Relaxed structures: Fm-3m CoSi2(111) on P63/mmc BN(0001)

4 cells of CoSi2(111) on 9 of BN(0001), with [01-1] along [11-20]; the film is strained by +0.0% and +0.0% in the plane and +0.1% along its normal. The learned potential PET-MAD placed the film on the substrate, for up to three pairs of terminations. DFT then relaxed up to 6 Å on each side of the interface, with the rest of the substrate held and the rest of the film rigid, and the same atoms of each slab alone.

The strained slab of Fm-3m CoSi2(111) alone (16 Co and 32 Si atoms), relaxed in r2SCAN+rVV10:
48
Lattice="7.5069 0 0 -3.7534 6.5011 0 0 0 24" pbc="T T F"
Si 0.454 2.44 6.763
Si 4.208 2.44 6.763
Si -1.422 5.691 6.763
Si 2.331 5.691 6.764
Co 0.448 0.277 7.422
Co 4.201 0.277 7.422
Co -1.429 3.527 7.422
Co 2.324 3.527 7.422
Si 2.323 1.361 8.179
Si 6.077 1.361 8.179
Si 0.446 4.612 8.179
Si 4.2 4.612 8.179
Si 0.454 0.273 9.703
Si 4.208 0.273 9.703
Si -1.422 3.524 9.703
Si 2.331 3.524 9.703
Co 2.329 1.358 10.479
Co 6.082 1.358 10.479
Co 0.452 4.608 10.479
Co 4.206 4.608 10.479
Si 0.448 2.444 11.221
Si 4.202 2.444 11.221
Si -1.429 5.694 11.221
Si 2.325 5.694 11.221
Si 2.348 1.347 12.763
Si 6.101 1.347 12.763
Si 0.471 4.598 12.763
Si 4.224 4.598 12.763
Co 0.47 2.428 13.531
Co 4.224 2.428 13.531
Co -1.407 5.678 13.531
Co 2.347 5.678 13.531
Si 0.471 0.264 14.304
Si 4.224 0.264 14.304
Si -1.406 3.515 14.304
Si 2.348 3.515 14.304
Si 0.472 2.43 15.828
Si 4.225 2.43 15.828
Si -1.405 5.68 15.828
Si 2.349 5.68 15.828
Co 0.473 0.262 16.604
Co 4.227 0.262 16.604
Co -1.403 3.512 16.604
Co 2.35 3.512 16.604
Si 2.347 1.345 17.221
Si 6.1 1.345 17.221
Si 0.47 4.596 17.221
Si 4.224 4.596 17.221
